Relaxed surfaces of FeZnSi2Co4 (P4/mmm)

Miller indices refer to the conventional cell with roughly a = 4.0 Å, c = 5.6 Å. A slab's termination, or an adsorbate's site, needn't be the most stable one. Unless it was free, the lattice is the bulk crystal's, which may come from another functional.

A (100) slab (12 Co, 3 Fe, 6 Si and 3 Zn atoms, net moment 17.8 μB), relaxed in RPBE with the first 12 atoms held:
24
Lattice="4.0152 0 0 0 5.6558 0 0 0 24.178" pbc="T T F"
Zn 2.008 2.828 5.425
Si 2.008 0 5.907
Co 0 1.373 5.929
Co 0 4.283 5.929
Fe 0 0 7.838
Co 2.008 1.408 7.845
Si 0 2.828 7.792
Co 2.008 4.247 7.845
Si 2.008 0 9.835
Co 0 1.38 9.835
Zn 2.008 2.828 9.835
Co 0 4.275 9.835
Fe 0 0 11.843
Co 2.008 1.369 11.838
Si 0 2.828 11.836
Co 2.008 4.287 11.838
Co 0 1.371 13.841
Zn 2.008 2.828 13.801
Co 0 4.285 13.841
Si 2.008 0 13.891
Co 2.008 1.447 15.782
Co 2.008 4.209 15.782
Fe 0 0 15.905
Si 0 2.828 15.881

A (100) slab with H added as an adsorbate (24 Co, 6 Fe, 1 H, 12 Si and 6 Zn atoms, net moment 35.6 μB), relaxed in RPBE with the first 24 atoms held:
49
Lattice="4.0152 5.6558 0 -4.0152 5.6558 0 0 0 24.178" pbc="T T F"
Zn -2.008 2.828 5.425
Zn 2.008 2.828 5.425
Co 0 1.373 5.929
Co 0 4.283 5.929
Si -2.008 5.656 5.907
Si 2.008 5.656 5.907
Co 0 7.029 5.929
Co 0 9.939 5.929
Fe 0 0 7.838
Si 0 2.828 7.792
Co -2.008 4.247 7.845
Co 2.008 4.247 7.845
Fe 0 5.656 7.838
Co -2.008 7.064 7.845
Co 2.008 7.064 7.845
Si 0 8.484 7.792
Co 0 1.38 9.835
Zn -2.008 2.828 9.835
Zn 2.008 2.828 9.835
Co 0 4.275 9.835
Si -2.008 5.656 9.835
Si 2.008 5.656 9.835
Co 0 7.036 9.835
Co 0 9.931 9.835
Si 0 2.828 11.84
Co -2.008 4.286 11.831
Co 2.008 4.281 11.844
Fe 0.002 5.656 11.84
Fe 4.013 5.656 11.84
Co -2.008 7.025 11.831
Co 2.008 7.03 11.844
Si 0 8.484 11.84
Co -0.004 1.364 13.843
Zn -2.008 2.845 13.803
Co 0.004 4.292 13.843
Co 0.004 7.02 13.843
Zn -2.008 8.467 13.803
Co -0.004 9.948 13.843
Si -2.008 5.656 13.865
Si 2.008 5.656 13.896
Co -2.008 4.232 15.801
Co 2.008 4.19 15.772
Co -2.008 7.08 15.801
Co 2.008 7.122 15.771
Si 0 2.828 15.875
Fe 0.02 5.656 15.937
Fe 3.995 5.656 15.937
Si 0 8.484 15.875
H -2.008 5.656 16.764

A (100) slab with H added as an adsorbate (24 Co, 6 Fe, 1 H, 12 Si and 6 Zn atoms, net moment 35.2 μB), relaxed in RPBE with the first 24 atoms held:
49
Lattice="4.0152 5.6558 0 -4.0152 5.6558 0 0 0 24.178" pbc="T T F"
Fe 0 0 5.769
Si 0 2.828 5.793
Fe 0 5.656 5.769
Si 0 8.484 5.793
Co -2.008 4.211 5.891
Co 2.008 4.211 5.891
Co -2.008 7.101 5.891
Co 2.008 7.101 5.891
Co 0 1.37 7.834
Co 0 4.286 7.834
Si -2.008 5.656 7.786
Si 2.008 5.656 7.786
Co 0 7.026 7.834
Co 0 9.942 7.834
Zn -2.008 2.828 7.868
Zn 2.008 2.828 7.868
Fe 0 0 9.835
Si 0 2.828 9.835
Co -2.008 4.275 9.835
Co 2.008 4.275 9.835
Fe 0 5.656 9.835
Co -2.008 7.036 9.835
Co 2.008 7.036 9.835
Si 0 8.484 9.835
Co 0 1.39 11.83
Co 0 4.266 11.83
Co 0 7.032 11.848
Zn -2 8.484 11.826
Zn 2 8.484 11.826
Co 0 9.936 11.848
Si -2.008 5.656 11.862
Si 2.008 5.656 11.862
Fe 0 0.018 13.835
Si 0 2.828 13.831
Co -2.012 4.24 13.833
Co 2.012 4.24 13.833
Fe 0 5.637 13.835
Co -2.003 7.072 13.833
Co 2.003 7.072 13.833
Si 0 8.484 13.888
Co 0 1.442 15.743
Co 0 4.214 15.743
Co 0 6.982 15.744
Co 0 9.985 15.744
Si -2.008 5.656 15.771
Si 2.008 5.656 15.771
Zn -1.938 8.484 16.227
Zn 1.938 8.484 16.227
H 0 2.828 16.773
